Relaxed structures: AuBiAs

Films of AuBiAs with (001) faces were cut to different thicknesses. Each has the bulk's composition, and bare surfaces. Indices refer to the conventional cell of the ordered crystal (P213). The in-plane lattice was held at the bulk's, and all atoms relaxed.

AuBiAs (P213), relaxed in r2SCAN+rVV10:
{"group": "P2_13", "cell": {"a": 6.576}, "sites": [["As", "4a", 0.1176, 0.8824, 0.3824], ["Au", "4a", 0.0215, 0.0215, 0.0215], ["Bi", "4a", 0.1258, 0.6258, 0.8742]]}

The (001) surface of AuBiAs (P213), 6.6 Å film, relaxed in r2SCAN:
12
Lattice="6.6104 0 0 0 6.6104 0 0 0 17.966" pbc="T T F"
As 3.745 5.777 6.27
Bi 5.15 2.366 6.549
Au 2.726 3.619 7.318
Au 5.745 6.462 7.728
As 0.226 4.103 7.941
Bi 2.432 0.809 7.995
As 6.384 0.798 10.025
Bi 4.178 4.114 9.971
Au 0.865 3.157 10.238
Au 3.884 0.314 10.648
Bi 1.46 5.671 11.417
As 2.865 2.472 11.696

The (001) surface of AuBiAs (P213), 6.6 Å film, relaxed in PBEsol:
12
Lattice="6.554 0 0 0 6.554 0 0 0 17.966" pbc="T T F"
As 3.69 5.734 6.337
Bi 5.051 2.325 6.572
Au 2.681 3.599 7.398
Au 5.712 6.415 7.745
As 0.213 4.073 7.921
Bi 2.296 0.793 8.067
Bi 4.258 4.07 9.899
As 6.341 0.796 10.045
Au 0.842 3.138 10.221
Au 3.873 0.322 10.568
Bi 1.503 5.602 11.394
As 2.864 2.457 11.629

The (001) surface of AuBiAs (P213), 6.6 Å film, relaxed in r2SCAN+rVV10:
12
Lattice="6.5757 0 0 0 6.5757 0 0 0 17.966" pbc="T T F"
As 3.72 5.75 6.297
Bi 5.131 2.357 6.547
Au 2.725 3.588 7.359
Au 5.742 6.442 7.72
As 0.241 4.089 7.934
Bi 2.361 0.789 8.014
As 6.335 0.801 10.033
Bi 4.215 4.077 9.952
Au 0.833 3.154 10.247
Au 3.85 0.3 10.607
Bi 1.445 5.645 11.419
As 2.855 2.462 11.669

The (001) surface of AuBiAs (P213), 9.8 Å film, relaxed in r2SCAN:
18
Lattice="6.6104 0 0 0 6.6104 0 0 0 21.2432" pbc="T T F"
Bi 5.657 1.799 6.547
As 4.187 5.117 6.832
Au 3.184 2.859 7.407
Au 6.448 5.914 7.698
As 0.738 3.523 7.915
Bi 2.462 0.272 8.056
As 5.806 0.777 9.876
Bi 4.184 4.181 9.88
Au 0.152 3.112 10.448
Au 3.457 0.194 10.795
As 2.501 2.529 11.367
Bi 0.879 5.734 11.363
Bi 5.767 3.033 13.187
As 4.044 6.392 13.328
Au 3.143 4.002 13.545
Au 6.489 0.446 13.837
As 0.881 4.799 14.411
Bi 2.351 1.506 14.697

The (001) surface of AuBiAs (P213), 9.8 Å film, relaxed in PBEsol:
18
Lattice="6.554 0 0 0 6.554 0 0 0 21.2432" pbc="T T F"
Bi 5.583 1.702 6.617
As 4.178 5.03 6.853
Au 3.158 2.81 7.458
Au 6.411 5.787 7.765
As 0.746 3.433 7.946
Bi 2.446 0.229 8.093
As 5.722 0.805 9.803
Bi 4.132 4.126 9.909
Au 0.161 3.084 10.448
Au 3.438 0.193 10.795
Bi 0.855 5.705 11.334
As 2.445 2.472 11.44
Bi 5.723 3.048 13.15
As 4.023 6.398 13.297
Au 3.134 4.044 13.478
Au 6.435 0.467 13.786
As 0.901 4.801 14.39
Bi 2.306 1.575 14.626

The (001) surface of AuBiAs (P213), 9.8 Å film, relaxed in r2SCAN+rVV10:
18
Lattice="6.5757 0 0 0 6.5757 0 0 0 21.2432" pbc="T T F"
Bi 5.631 1.801 6.554
As 4.166 5.113 6.808
Au 3.175 2.864 7.425
Au 6.41 5.894 7.711
As 0.738 3.516 7.933
Bi 2.451 0.282 8.062
As 5.772 0.779 9.872
Bi 4.154 4.151 9.884
Au 0.148 3.101 10.454
Au 3.436 0.187 10.789
As 2.484 2.509 11.371
Bi 0.866 5.713 11.359
Bi 5.739 3.006 13.181
As 4.026 6.348 13.31
Au 3.122 3.97 13.532
Au 6.463 0.424 13.818
As 0.878 4.751 14.435
Bi 2.343 1.487 14.689

The (001) surface of AuBiAs (P213), 13.1 Å film, relaxed in r2SCAN:
24
Lattice="6.6104 0 0 0 6.6104 0 0 0 24.5204" pbc="T T F"
Bi 5.744 2.108 6.528
As 4.185 5.411 6.742
Au 3.24 3.152 7.394
Au 6.468 6.186 7.583
Bi 2.477 0.557 8.031
As 0.785 3.811 7.959
As 5.705 1.134 9.816
Bi 4.28 4.516 9.838
Au 0.223 3.396 10.515
Au 3.376 0.436 10.811
As 2.613 2.852 11.344
Bi 0.73 6.103 11.372
Bi 5.88 2.797 13.148
As 3.997 6.157 13.177
Au 3.235 3.741 13.71
Au 6.387 0.091 14.006
Bi 2.33 1.211 14.683
As 0.905 4.439 14.704
Bi 4.134 3.863 16.489
As 5.826 0.506 16.561
Au 0.143 2.881 16.937
Au 3.371 6.457 17.126
As 2.425 2.105 17.778
Bi 0.867 5.414 17.992

The (001) surface of AuBiAs (P213), 13.1 Å film, relaxed in PBEsol:
24
Lattice="6.554 0 0 0 6.554 0 0 0 24.5204" pbc="T T F"
Bi 5.672 2.044 6.616
As 4.152 5.347 6.769
Au 3.206 3.12 7.451
Au 6.409 6.089 7.658
As 0.793 3.748 8.021
Bi 2.443 0.537 8.087
As 5.603 1.191 9.774
Bi 4.292 4.516 9.841
Au 0.259 3.363 10.548
Au 3.333 0.447 10.831
As 2.623 2.847 11.353
Bi 0.694 6.075 11.351
Bi 5.86 2.798 13.169
As 3.931 6.124 13.167
Au 3.221 3.724 13.689
Au 6.295 0.086 13.972
Bi 2.262 1.239 14.679
As 0.951 4.468 14.747
Bi 4.111 3.814 16.433
As 5.761 0.471 16.499
Au 0.145 2.812 16.863
Au 3.348 6.397 17.069
As 2.402 2.07 17.751
Bi 0.882 5.321 17.904

The (001) surface of AuBiAs (P213), 13.1 Å film, relaxed in r2SCAN+rVV10:
24
Lattice="6.5757 0 0 0 6.5757 0 0 0 24.5204" pbc="T T F"
Bi 5.709 2.121 6.529
As 4.161 5.407 6.722
Au 3.223 3.159 7.416
Au 6.419 6.179 7.613
Bi 2.464 0.568 8.045
As 0.776 3.812 7.975
As 5.689 1.103 9.828
Bi 4.248 4.463 9.846
Au 0.216 3.367 10.518
Au 3.365 0.414 10.808
As 2.59 2.813 11.358
Bi 0.739 6.048 11.386
Bi 5.836 2.76 13.135
As 3.986 6.101 13.162
Au 3.211 3.702 13.713
Au 6.36 0.08 14.003
Bi 2.328 1.175 14.675
As 0.887 4.391 14.693
As 5.8 0.524 16.546
Bi 4.112 3.856 16.476
Au 0.156 2.891 16.907
Au 3.353 6.447 17.105
As 2.415 2.12 17.799
Bi 0.866 5.409 17.992
